Relaxed structures from a DFT study of these cases:
- an O vacancy with added N near the interface of SiO2 on Si0.5Ge0.5(001) strained to Si
- an O vacancy near the interface of SiO2 on Si0.5Ge0.5(001) strained to Si

They can include metastable forms and reference structures, such as a clean host or a free molecule. Learned potentials proposed many of the starting structures, and made any amorphous part.

A periodic cell (Ge44H6NO68Si89, charge -1), relaxed in r2SCAN:
208
Lattice="10.8886 0 0 0 10.8886 0 0.5626 0.159 30.5215" pbc="T T T"
O 2.861 8.151 0.133
O 8.375 2.66 0.249
Si 4.391 4.142 0.628
Si 1.689 7.077 0.589
Si 3.932 9.313 0.626
Si 1.312 1.234 0.704
Si 9.134 9.097 0.742
Si 7.278 1.536 0.762
Si 9.442 3.775 0.841
Si 7.496 7.343 0.756
Si 2.796 5.388 1.87
Ge 5.617 8.222 1.942
Ge 5.714 2.792 2.045
Si 8.307 5.489 1.993
Ge 0.134 8.223 1.961
Si 2.805 10.871 1.999
Si 8.274 10.813 2.115
Ge 0.101 2.625 2.176
Ge 4.202 6.757 3.308
Ge 4.212 1.38 3.358
Si 1.529 4.075 3.396
Ge 9.707 6.784 3.427
Si 1.485 9.546 3.428
Si 7.016 4.152 3.47
Si 6.875 9.546 3.484
Ge 9.616 1.256 3.559
Si 2.871 8.169 4.742
Si 2.884 2.757 4.79
Ge 5.554 5.426 4.832
Si 8.301 8.184 4.795
Si 8.316 2.757 4.854
Ge 0.167 5.39 4.852
Ge 0.142 10.8 4.93
Ge 5.527 10.891 4.871
Ge 1.545 1.375 6.227
Ge 6.958 1.389 6.249
Si 4.193 4.074 6.237
Ge 1.564 6.812 6.215
Ge 6.971 6.816 6.226
Si 4.15 9.502 6.22
Si 9.66 4.058 6.259
Si 9.608 9.476 6.274
Si 2.868 5.416 7.638
Si 8.298 5.4 7.624
Ge 0.144 8.162 7.648
Ge 5.571 8.204 7.636
Si 2.836 10.846 7.631
Si 8.287 10.859 7.643
Ge 0.156 2.735 7.668
Ge 5.581 2.766 7.663
Ge 4.177 1.348 9.022
Ge 9.648 6.755 9.039
Ge 9.631 1.34 9.068
Si 1.549 4.077 9.051
Si 6.981 4.089 9.067
Ge 4.199 6.798 9.062
Si 1.507 9.523 9.054
Si 6.946 9.542 9.052
Si 2.886 2.744 10.449
Si 8.295 8.163 10.395
Si 8.305 2.746 10.477
Ge 5.598 5.413 10.479
Ge 11.039 5.373 10.458
Si 2.85 8.198 10.456
Ge 11.022 10.842 10.486
Ge 5.551 10.88 10.452
Si 9.593 9.471 11.819
Ge 1.559 1.365 11.861
Ge 6.91 1.395 11.878
Si 4.219 4.064 11.879
Si 9.671 4.054 11.887
Ge 1.541 6.769 11.857
Ge 7 6.815 11.873
Si 4.168 9.559 11.86
Ge 10.951 8.107 13.213
Ge 5.573 8.23 13.218
Si 8.214 10.794 13.176
Ge 11.079 2.734 13.291
Si 2.912 5.407 13.273
Si 8.345 5.411 13.272
Si 2.867 10.888 13.314
Ge 5.56 2.78 13.381
Ge 9.603 1.232 14.504
Si 1.469 9.435 14.538
Si 1.597 4.088 14.694
Si 7.032 4.144 14.727
Ge 4.269 6.836 14.657
Si 6.905 9.537 14.682
Ge 4.153 1.396 14.833
Ge 9.639 6.758 14.762
Si 10.931 10.685 15.851
Si 8.383 2.661 15.958
Si 2.772 8.147 15.97
Ge 11.153 5.429 16.127
Ge 5.808 5.653 16.128
Si 8.254 8.211 16.075
Ge 5.603 10.887 16.188
Si 3.059 3.022 16.251
O 1.071 0.853 16.558
Si 10.105 3.609 17.221
Si 3.963 9.577 17.35
Si 7.321 1.169 17.413
Si 4.229 4.626 17.447
Si 9.425 9.728 17.361
Si 1.879 6.582 17.479
Si 0.816 1.982 17.691
O 2.322 2.588 17.708
Ge 6.932 7.154 17.765
O 8.413 10.922 17.869
N 3.116 5.676 18.04
H 3.068 10.539 18.052
O 5.109 3.878 18.613
H 9.669 3.967 18.584
O 1.066 7.335 18.688
O 9.908 8.99 18.748
O 6.91 1.964 18.779
Si 5.332 8.53 18.882
O 11.214 1.189 19.022
Si 6.397 3.368 19.4
O 7.608 4.457 19.455
O 9.601 6.421 19.491
Si 10.609 7.704 19.455
Si 8.022 6.025 19.651
O 5.921 9.849 19.715
O 4.811 7.524 20.08
Si 10.945 1.247 20.605
O 5.92 3.092 20.913
O 9.358 1.21 20.992
O 11.019 8.152 20.963
O 0.713 2.617 21.129
O 7.731 6.341 21.242
Si 5.649 10.421 21.207
O 4.654 0.802 21.291
O 0.715 10.794 21.253
O 3.304 3.013 21.5
Si 4.749 2.358 21.735
Si 4.593 7.69 21.671
O 7.053 10.92 21.812
O 1.606 4.991 21.884
Si 10.937 9.463 21.898
Si 1.814 3.371 22.026
O 3.06 7.304 22.024
Si 8.601 0.293 22.102
O 4.962 9.223 22.072
O 9.364 9.757 22.175
O 5.533 6.7 22.535
Si 7.032 6.125 22.686
Si 2.338 6.094 22.809
O 7.008 4.567 23.161
O 5.218 2.54 23.284
O 0.794 9.186 23.3
O 8.714 1.023 23.537
O 1.543 2.84 23.53
O 3.471 5.257 23.615
O 1.337 6.698 23.923
O 7.754 6.974 23.87
Si 6.211 3.517 24.113
H 2 3.25 24.271
Si 0.686 8.074 24.458
O 10.048 7.767 24.811
Si 8.089 1.23 24.999
O 7.2 2.582 24.989
Si 3.92 5.135 25.147
O 5.344 4.388 25.172
Si 8.605 7.226 25.216
O 7.2 10.81 25.418
O 2.754 4.214 25.812
O 4.032 6.588 25.835
O 1.412 8.615 25.782
O 9.329 1.443 26.019
O 8.737 5.819 26.029
O 7.959 8.367 26.182
O 5.442 8.839 26.201
Si 6.889 9.562 26.413
H 2.838 10.619 26.384
O 0.778 2.676 26.658
Si 4.555 7.673 26.915
Si 2.164 9.443 26.944
Si 10.171 2.233 27.14
Si 2.051 3.561 27.109
O 9.384 3.614 27.492
Si 8.989 5.192 27.499
O 3.276 8.419 27.576
O 3.144 2.619 27.833
O 5.309 4.164 27.919
O 6.923 10.178 27.919
O 5.435 6.847 28.009
O 1.639 4.768 28.091
O 1.095 9.946 28.056
O 10.204 6.037 28.196
O 5.402 1.461 28.251
O 7.624 5.355 28.344
O 10.361 1.183 28.369
Si 4.591 2.832 28.518
Si 6.037 5.459 28.596
Si 6.171 0.235 28.995
Si 0.598 5.531 29.059
Si 11.024 10.761 29.073
O 9.91 9.746 29.684
O 1.42 6.723 29.778
H 7.756 7.278 29.847
O 5.105 10.217 29.816
O 7.259 0.914 29.971
O 4.437 3.135 30.103
O 10.92 4.467 30.123
H 2.442 2.29 30.222
O 5.754 5.394 30.198
O 0.956 0.326 30.384

A periodic cell (Ge44H6NO68Si89, net moment 1 μB), relaxed in r2SCAN:
208
Lattice="10.8886 0 0 0 10.8886 0 0.5626 0.159 30.5215" pbc="T T T"
O 2.863 8.153 0.138
O 8.378 2.662 0.255
Si 4.393 4.144 0.628
Si 1.69 7.079 0.588
Si 3.935 9.315 0.625
Si 1.312 1.234 0.706
Si 9.135 9.097 0.742
Si 7.281 1.537 0.762
Si 9.446 3.777 0.842
Si 7.497 7.342 0.758
Si 2.798 5.39 1.87
Ge 5.619 8.223 1.943
Ge 5.716 2.794 2.044
Si 8.309 5.49 1.996
Ge 0.135 8.225 1.961
Si 2.807 10.871 2.001
Si 8.277 10.814 2.116
Ge 0.105 2.628 2.178
Ge 4.203 6.758 3.307
Ge 4.215 1.383 3.356
Si 1.533 4.078 3.397
Ge 9.711 6.786 3.427
Si 1.487 9.546 3.428
Si 7.017 4.152 3.471
Si 6.877 9.547 3.484
Ge 9.619 1.257 3.558
Si 2.874 8.17 4.742
Si 2.888 2.759 4.79
Ge 5.555 5.427 4.832
Si 8.305 8.185 4.795
Si 8.319 2.757 4.854
Ge 0.169 5.392 4.852
Ge 0.144 10.801 4.929
Ge 5.529 10.893 4.869
Ge 1.549 1.376 6.223
Ge 6.961 1.388 6.247
Si 4.194 4.077 6.24
Ge 1.567 6.813 6.215
Ge 6.973 6.817 6.222
Si 4.152 9.505 6.217
Si 9.662 4.061 6.256
Si 9.61 9.478 6.273
Si 2.868 5.417 7.641
Si 8.3 5.402 7.621
Ge 0.148 8.165 7.646
Ge 5.575 8.207 7.63
Si 2.838 10.848 7.628
Si 8.288 10.859 7.644
Ge 0.159 2.736 7.663
Ge 5.587 2.766 7.662
Ge 4.178 1.352 9.018
Ge 9.646 6.76 9.033
Si 1.508 9.528 9.05
Si 6.945 9.542 9.05
Ge 9.634 1.344 9.063
Si 1.545 4.077 9.051
Si 6.987 4.091 9.064
Ge 4.202 6.805 9.056
Si 2.886 2.744 10.444
Si 2.852 8.204 10.448
Si 8.296 8.167 10.394
Ge 5.552 10.883 10.448
Si 8.31 2.746 10.475
Ge 5.602 5.415 10.47
Ge 11.032 5.375 10.454
Ge 11.021 10.843 10.482
Ge 1.536 6.778 11.84
Si 9.591 9.479 11.818
Ge 1.559 1.366 11.856
Ge 6.915 1.394 11.872
Si 4.223 4.068 11.866
Si 9.667 4.06 11.889
Ge 7.001 6.814 11.867
Si 4.165 9.564 11.856
Si 2.91 5.415 13.246
Ge 10.95 8.111 13.204
Ge 5.583 8.242 13.206
Si 8.216 10.8 13.181
Ge 11.077 2.729 13.287
Si 8.337 5.41 13.277
Si 2.859 10.887 13.311
Ge 5.562 2.781 13.367
Ge 9.597 1.245 14.513
Si 1.455 9.441 14.539
Ge 4.251 6.851 14.631
Si 1.596 4.109 14.671
Si 7.027 4.131 14.732
Si 6.904 9.54 14.686
Ge 4.17 1.389 14.817
Ge 9.631 6.77 14.751
Si 10.921 10.691 15.856
Si 8.381 2.664 15.98
Si 2.78 8.162 15.958
Ge 11.129 5.416 16.103
Ge 5.817 5.698 16.086
Si 8.241 8.201 16.076
Si 3.045 3.005 16.206
Ge 5.602 10.887 16.194
O 1.07 0.85 16.566
Si 10.113 3.607 17.24
Si 7.313 1.168 17.427
Si 4.23 4.62 17.43
Si 1.838 6.596 17.443
Si 3.96 9.583 17.358
Si 9.414 9.725 17.376
Si 0.833 1.982 17.703
O 2.345 2.592 17.68
Ge 6.932 7.143 17.791
O 8.405 10.92 17.878
N 3.067 5.636 17.963
H 3.056 10.536 18.06
O 5.139 3.909 18.577
H 9.694 3.985 18.602
O 1.06 7.335 18.674
O 6.891 1.961 18.788
O 9.905 8.988 18.754
Si 5.325 8.536 18.893
O 0.353 1.197 19.036
Si 6.398 3.371 19.408
O 7.618 4.447 19.459
O 9.605 6.421 19.49
Si 10.612 7.706 19.466
Si 8.034 6.012 19.676
O 5.924 9.848 19.712
O 4.785 7.519 20.067
Si 10.951 1.245 20.622
O 5.884 3.116 20.903
O 9.36 1.194 20.985
O 11.036 8.154 20.963
O 0.701 2.62 21.147
Si 5.653 10.418 21.211
O 4.664 0.804 21.283
O 7.741 6.334 21.254
O 0.725 10.79 21.261
O 3.287 2.997 21.509
Si 4.737 2.356 21.744
Si 4.581 7.682 21.668
O 7.061 10.905 21.809
O 1.603 4.988 21.895
Si 10.949 9.46 21.911
Si 1.804 3.369 22.049
O 3.052 7.296 22.022
Si 8.608 0.282 22.107
O 4.956 9.216 22.058
O 9.373 9.747 22.176
O 5.532 6.69 22.512
Si 7.027 6.119 22.698
Si 2.338 6.089 22.825
O 7.003 4.559 23.158
O 5.223 2.533 23.283
O 0.806 9.178 23.308
O 8.72 1.017 23.536
O 1.534 2.838 23.551
O 3.478 5.254 23.618
O 1.343 6.695 23.939
O 7.734 6.972 23.881
Si 6.213 3.51 24.119
H 1.982 3.248 24.297
Si 0.683 8.068 24.472
O 10.038 7.759 24.788
Si 8.095 1.223 25.002
O 7.205 2.575 24.987
O 5.346 4.38 25.176
Si 3.922 5.13 25.155
Si 8.6 7.223 25.222
O 7.207 10.804 25.416
O 2.754 4.209 25.814
O 4.035 6.583 25.838
O 1.389 8.607 25.804
O 9.335 1.439 26.019
O 8.738 5.815 26.03
O 7.965 8.365 26.189
O 5.447 8.835 26.199
Si 6.892 9.559 26.416
H 2.829 10.613 26.371
O 0.778 2.676 26.662
Si 4.558 7.673 26.917
Si 2.161 9.442 26.949
Si 10.172 2.231 27.144
Si 2.052 3.56 27.114
O 9.382 3.61 27.495
Si 8.989 5.189 27.502
O 3.278 8.421 27.575
O 3.144 2.619 27.839
O 5.307 4.167 27.923
O 6.924 10.179 27.92
O 5.436 6.849 28.014
O 1.643 4.77 28.094
O 1.106 9.952 28.071
O 10.204 6.035 28.198
O 5.406 1.464 28.254
O 7.624 5.355 28.347
O 10.361 1.184 28.375
Si 4.592 2.833 28.521
Si 6.038 5.461 28.598
Si 6.173 0.237 28.996
Si 0.6 5.532 29.059
Si 11.024 10.763 29.079
O 9.911 9.743 29.686
O 1.42 6.725 29.78
H 7.756 7.273 29.849
O 5.108 10.219 29.82
O 7.262 0.913 29.974
O 4.437 3.135 30.108
O 10.925 4.47 30.129
H 2.446 2.285 30.222
O 5.757 5.396 30.202
O 0.944 0.328 30.4

A periodic cell (Ge44H6NO68Si89, net moment 1 μB), relaxed in r2SCAN:
208
Lattice="10.8886 0 0 0 10.8886 0 0.5626 0.159 30.5215" pbc="T T T"
O 2.865 8.148 0.139
O 8.38 2.662 0.25
Si 4.395 4.136 0.633
Si 1.694 7.074 0.589
Si 3.932 9.312 0.634
Si 1.321 1.225 0.705
Si 9.138 9.098 0.74
Si 7.283 1.54 0.764
Si 9.454 3.773 0.835
Si 7.5 7.344 0.75
Si 2.8 5.385 1.871
Ge 5.622 8.221 1.94
Ge 5.722 2.794 2.049
Si 8.315 5.49 1.983
Ge 0.138 8.225 1.958
Si 2.812 10.87 2.007
Si 8.279 10.814 2.114
Ge 0.107 2.62 2.172
Ge 4.208 6.757 3.305
Ge 4.22 1.381 3.357
Si 1.534 4.072 3.393
Ge 9.711 6.786 3.419
Si 1.488 9.546 3.428
Si 7.026 4.157 3.465
Si 6.879 9.546 3.481
Ge 9.621 1.256 3.557
Si 2.877 8.169 4.737
Si 2.892 2.757 4.786
Si 8.323 2.761 4.848
Ge 0.169 5.391 4.842
Ge 5.563 5.429 4.827
Si 8.308 8.186 4.789
Ge 0.148 10.803 4.928
Ge 5.532 10.893 4.866
Ge 1.554 1.376 6.223
Ge 6.964 1.392 6.239
Si 4.203 4.075 6.229
Ge 1.567 6.81 6.204
Ge 6.979 6.82 6.22
Si 4.155 9.507 6.213
Si 9.664 4.064 6.251
Si 9.614 9.478 6.266
Si 2.871 5.415 7.622
Si 8.305 5.405 7.62
Ge 0.152 8.164 7.636
Ge 5.579 8.212 7.625
Si 2.842 10.846 7.628
Si 8.293 10.865 7.63
Ge 0.165 2.745 7.656
Ge 5.593 2.769 7.656
Ge 4.187 1.353 9.012
Ge 9.637 1.351 9.047
Si 1.556 4.081 9.043
Ge 4.197 6.803 9.035
Ge 9.66 6.76 9.031
Si 1.509 9.522 9.048
Si 6.956 9.548 9.038
Si 6.988 4.097 9.062
Si 2.889 2.743 10.437
Si 2.855 8.19 10.443
Si 8.305 8.17 10.381
Ge 5.563 10.887 10.441
Si 8.325 2.758 10.466
Ge 5.586 5.423 10.455
Ge 11.058 5.387 10.455
Ge 11.019 10.851 10.464
Ge 1.571 1.348 11.841
Ge 6.994 6.821 11.837
Si 4.183 9.548 11.829
Si 9.598 9.485 11.803
Ge 6.93 1.403 11.859
Si 4.214 4.075 11.859
Si 9.7 4.062 11.879
Ge 1.555 6.774 11.875
Si 8.338 5.42 13.224
Ge 10.971 8.149 13.209
Ge 5.588 8.241 13.204
Si 8.219 10.801 13.17
Ge 11.099 2.712 13.283
Ge 5.555 2.795 13.345
Si 2.923 5.394 13.3
Si 2.886 10.874 13.286
Ge 9.625 1.224 14.489
Ge 4.297 6.842 14.65
Si 1.494 9.456 14.562
Si 1.552 4.101 14.71
Si 7.045 4.139 14.68
Ge 9.559 6.842 14.686
Si 6.872 9.586 14.679
Ge 4.126 1.438 14.764
Si 8.358 2.637 15.902
Si 10.984 10.749 15.873
Ge 10.993 5.454 16.024
Si 2.812 8.15 15.976
Ge 5.947 5.742 16.087
Si 8.251 8.292 16.084
Ge 5.556 10.953 16.195
O 1.092 0.95 16.593
Si 2.758 3.577 16.729
Si 10.011 3.633 17.181
Si 1.786 6.515 17.309
Si 7.32 1.186 17.406
Si 3.981 9.585 17.374
Si 9.472 9.778 17.365
Si 4.531 4.617 17.465
N 2.913 5.235 17.487
Si 0.687 2.008 17.756
Ge 7.027 7.18 17.827
O 8.409 10.936 17.902
O 2.118 2.721 17.993
H 3.053 10.489 18.112
H 9.555 4.043 18.516
O 6.864 2.092 18.69
O 1.186 7.162 18.695
O 10.057 8.945 18.659
O 5.24 4.241 18.873
Si 5.37 8.546 18.896
O 11.031 1.16 19.023
Si 10.732 7.674 19.428
Si 6.485 3.432 19.511
O 9.69 6.425 19.523
O 7.742 4.452 19.637
Si 8.122 6.039 19.742
O 5.949 9.84 19.755
O 4.753 7.516 20.028
Si 10.904 1.244 20.629
O 11.152 8.174 20.908
O 5.981 2.982 20.958
O 9.335 1.21 21.071
O 0.733 2.607 21.08
O 7.822 6.414 21.31
Si 5.661 10.376 21.264
O 0.725 10.809 21.254
O 4.658 0.748 21.359
O 3.336 2.986 21.467
Si 4.576 7.636 21.64
Si 4.762 2.312 21.771
O 1.626 4.953 21.874
Si 10.983 9.451 21.881
O 7.062 10.859 21.884
Si 1.84 3.334 21.999
O 3.05 7.258 22.003
O 4.97 9.15 22.076
O 9.393 9.697 22.116
Si 8.617 0.229 22.154
O 5.527 6.612 22.442
Si 7.038 6.119 22.706
Si 2.336 6.058 22.818
O 7.032 4.55 23.141
O 5.206 2.54 23.315
O 0.813 9.165 23.292
O 1.575 2.775 23.492
O 8.767 0.904 23.605
O 3.475 5.237 23.623
O 1.321 6.671 23.909
O 7.654 6.978 23.933
Si 6.234 3.512 24.114
H 2.028 3.169 24.245
Si 0.662 8.045 24.445
O 10.005 7.749 24.726
Si 8.099 1.198 25.036
O 7.238 2.566 24.955
O 5.38 4.398 25.169
Si 3.937 5.115 25.156
Si 8.584 7.228 25.232
O 7.174 10.81 25.458
O 2.783 4.175 25.812
O 4.031 6.572 25.835
O 1.349 8.564 25.796
O 8.75 5.823 26.038
O 9.32 1.427 26.069
O 7.98 8.377 26.211
O 5.448 8.818 26.214
H 2.797 10.576 26.316
Si 6.885 9.551 26.445
O 0.776 2.673 26.654
Si 4.545 7.66 26.92
Si 2.134 9.418 26.923
Si 2.053 3.553 27.11
Si 10.177 2.235 27.166
O 9.39 3.619 27.506
Si 8.99 5.195 27.511
O 3.256 8.409 27.558
O 3.132 2.612 27.858
O 5.297 4.159 27.923
O 5.415 6.838 28.023
O 1.09 9.949 28.044
O 6.918 10.16 27.951
O 1.635 4.779 28.067
O 10.197 6.042 28.217
O 5.401 1.457 28.251
O 7.614 5.355 28.34
O 10.384 1.202 28.404
Si 4.586 2.824 28.527
Si 6.029 5.452 28.6
Si 6.165 0.236 29.008
Si 0.604 5.529 29.055
Si 11.036 10.76 29.079
O 9.915 9.749 29.686
O 1.429 6.717 29.779
H 7.754 7.281 29.841
O 5.094 10.228 29.83
O 7.255 0.92 29.979
O 4.444 3.123 30.115
O 10.941 4.456 30.12
H 2.445 2.284 30.224
O 5.758 5.386 30.204
O 0.981 0.299 30.392

A periodic cell (Ge44H6NO68Si89, net moment 1 μB), relaxed in r2SCAN:
208
Lattice="10.8886 0 0 0 10.8886 0 0.5626 0.159 30.5215" pbc="T T T"
O 2.865 8.155 0.126
O 8.381 2.663 0.253
Si 4.406 4.144 0.634
Si 1.692 7.082 0.581
Si 3.939 9.316 0.614
Si 1.316 1.241 0.708
Si 9.141 9.098 0.741
Si 7.286 1.538 0.766
Si 9.446 3.779 0.843
Si 7.503 7.343 0.756
Si 2.799 5.39 1.861
Ge 5.62 8.222 1.936
Si 8.311 5.491 1.998
Ge 0.14 8.225 1.96
Si 2.811 10.871 1.995
Ge 5.724 2.793 2.051
Si 8.281 10.813 2.115
Ge 0.104 2.628 2.179
Ge 4.204 6.756 3.301
Ge 4.218 1.38 3.354
Si 1.536 4.079 3.392
Ge 9.715 6.785 3.427
Si 1.492 9.545 3.426
Si 7.022 4.151 3.475
Si 6.879 9.544 3.479
Ge 9.62 1.255 3.559
Si 2.875 8.165 4.738
Si 2.889 2.758 4.783
Ge 0.173 5.388 4.85
Ge 5.551 5.422 4.829
Si 8.305 8.183 4.791
Si 8.321 2.753 4.855
Ge 0.145 10.797 4.928
Ge 5.531 10.888 4.866
Ge 1.552 1.374 6.216
Ge 6.962 1.382 6.246
Si 4.191 4.072 6.239
Ge 1.569 6.807 6.215
Ge 6.972 6.811 6.214
Si 4.155 9.498 6.213
Si 9.666 4.055 6.253
Si 9.609 9.474 6.272
Si 2.866 5.411 7.646
Si 8.297 5.394 7.61
Ge 0.145 8.156 7.642
Ge 5.575 8.198 7.625
Si 2.837 10.842 7.618
Si 8.285 10.853 7.646
Ge 0.162 2.73 7.658
Ge 5.582 2.757 7.657
Ge 4.181 1.335 9.013
Ge 9.639 6.751 9.026
Si 1.507 9.523 9.039
Ge 9.64 1.337 9.059
Si 1.54 4.068 9.055
Si 6.986 4.082 9.052
Ge 4.206 6.799 9.059
Si 6.944 9.525 9.05
Si 2.886 2.727 10.437
Si 2.847 8.204 10.441
Si 8.298 8.154 10.399
Ge 5.54 10.853 10.447
Si 8.308 2.74 10.462
Ge 5.615 5.411 10.468
Ge 11.014 5.365 10.451
Ge 11.019 10.827 10.478
Ge 1.56 1.343 11.849
Ge 6.933 1.354 11.841
Si 4.228 4.057 11.842
Ge 1.512 6.786 11.819
Si 9.597 9.46 11.825
Si 9.642 4.058 11.893
Ge 7.011 6.805 11.886
Si 4.153 9.545 11.872
Si 2.892 5.418 13.19
Ge 10.949 8.102 13.234
Ge 5.575 8.217 13.223
Si 8.22 10.773 13.187
Ge 5.583 2.744 13.305
Ge 11.059 2.711 13.25
Si 8.346 5.419 13.327
Si 2.836 10.862 13.333
Ge 9.618 1.218 14.502
Si 1.576 4.104 14.587
Ge 4.226 6.808 14.613
Si 1.444 9.409 14.602
Si 7.023 4.066 14.706
Si 6.908 9.507 14.694
Ge 4.195 1.375 14.764
Ge 9.655 6.779 14.833
Si 10.891 10.681 15.898
Si 8.416 2.648 15.955
Si 3.129 3.093 16.039
Si 2.798 8.103 16.007
Ge 0.345 5.406 16.139
Ge 5.581 5.42 16.078
Si 8.162 8.151 16.159
Ge 5.612 10.893 16.163
O 1.075 0.825 16.599
N 4.196 4.267 16.713
Si 10.135 3.611 17.228
Si 3.978 9.595 17.337
Si 7.256 1.24 17.401
Si 9.325 9.76 17.427
O 2.397 2.691 17.514
Si 1.975 6.519 17.555
Si 0.892 2.022 17.668
Ge 6.78 6.963 17.78
O 8.333 0.099 17.962
H 3.058 10.535 18.038
Si 3.651 4.687 18.316
O 6.594 2.216 18.55
H 9.701 3.978 18.588
O 9.973 9.018 18.748
O 1.118 7.257 18.751
Si 5.284 8.504 18.884
O 0.523 1.294 19.069
O 5.12 4.537 19.096
O 9.588 6.461 19.441
Si 6.339 3.523 19.486
Si 10.637 7.709 19.463
O 7.698 4.414 19.573
Si 8.037 6.011 19.694
O 5.933 9.778 19.725
O 4.628 7.533 20.045
Si 11.02 1.238 20.633
O 9.415 1.164 20.941
O 5.956 2.953 20.932
O 11.042 8.136 20.97
Si 5.687 10.353 21.229
O 0.771 10.759 21.246
O 0.726 2.587 21.261
O 7.79 6.367 21.277
O 4.668 0.713 21.356
O 3.337 2.948 21.508
Si 4.558 7.643 21.665
Si 4.772 2.274 21.785
O 7.106 10.878 21.764
O 1.655 4.947 21.924
Si 10.983 9.443 21.918
Si 8.646 0.28 22.081
Si 1.872 3.331 22.105
O 3.037 7.291 22.078
O 5.03 9.139 22.089
O 9.415 9.751 22.194
O 5.512 6.589 22.421
Si 7.024 6.097 22.687
Si 2.345 6.063 22.87
O 7.022 4.532 23.134
O 5.239 2.502 23.322
O 0.84 9.145 23.314
O 8.725 1.04 23.498
O 1.664 2.807 23.615
O 3.498 5.242 23.652
O 7.649 6.964 23.905
O 1.326 6.65 23.969
Si 6.242 3.498 24.124
H 2.117 3.23 24.352
Si 0.659 8.033 24.472
O 9.996 7.74 24.708
Si 8.129 1.221 24.982
O 7.243 2.576 24.993
O 5.391 4.386 25.179
Si 3.963 5.126 25.183
Si 8.575 7.215 25.209
O 7.243 10.799 25.397
O 2.803 4.202 25.849
O 4.072 6.589 25.841
O 1.321 8.553 25.835
O 9.38 1.431 25.985
O 8.738 5.811 26.018
O 7.977 8.365 26.191
O 5.462 8.852 26.207
H 2.782 10.572 26.294
Si 6.913 9.569 26.413
O 0.796 2.684 26.666
Si 4.574 7.686 26.923
Si 2.136 9.42 26.932
Si 10.187 2.23 27.13
Si 2.069 3.558 27.136
O 9.381 3.602 27.472
Si 8.99 5.181 27.489
O 3.276 8.424 27.555
O 3.147 2.606 27.866
O 5.292 4.18 27.925
O 6.947 10.197 27.912
O 5.445 6.864 28.027
O 1.655 4.773 28.105
O 1.113 9.958 28.067
O 5.423 1.472 28.248
O 10.208 6.025 28.183
O 7.624 5.348 28.334
O 10.361 1.182 28.361
Si 4.602 2.834 28.529
Si 6.041 5.466 28.601
Si 6.185 0.242 28.992
Si 0.599 5.534 29.058
Si 11.029 10.768 29.074
O 9.919 9.747 29.684
O 1.412 6.735 29.776
H 7.768 7.27 29.846
O 5.116 10.216 29.804
O 7.267 0.914 29.979
O 4.462 3.128 30.117
O 10.921 4.475 30.127
H 2.454 2.304 30.236
O 5.769 5.395 30.205
O 0.952 0.343 30.388
